Relaxed structures: Ca(OH)2 on InSe

In the stack, the two sheets are strained by up to about 3% to share a cell.

The stack (Ca4H8In6O8Se6), relaxed in r2SCAN+rVV10:
32
Lattice="7.0571 0 0 -3.5285 6.1116 0 0 0 25.9691" pbc="T T F"
Se 2.353 0 7.03
Se -1.177 2.038 7.03
Se 2.352 4.074 7.03
In 0 0 8.275
In 3.528 2.037 8.272
In 0 4.075 8.269
In 3.525 2.037 11.067
In 0.004 4.077 11.061
In 3.527 6.108 11.077
Se -1.176 2.046 12.302
Se 2.348 4.071 12.323
Se -1.173 6.106 12.316
H 2.075 1.183 14.744
H 0.313 4.246 14.735
H 3.834 4.243 14.739
H 5.604 1.194 14.751
O 2.073 1.2 15.706
O 5.6 1.177 15.713
O 0.308 4.244 15.698
O 3.848 4.246 15.701
Ca 0.311 0.17 16.866
Ca 3.837 0.17 16.866
Ca -1.454 3.224 16.865
Ca 2.075 3.229 16.864
O 0.311 2.208 18.027
O 3.838 2.208 18.027
O -1.454 5.262 18.027
O 2.074 5.262 18.027
H 0.31 2.208 18.989
H 3.838 2.207 18.989
H -1.454 5.263 18.989
H 2.074 5.262 18.989
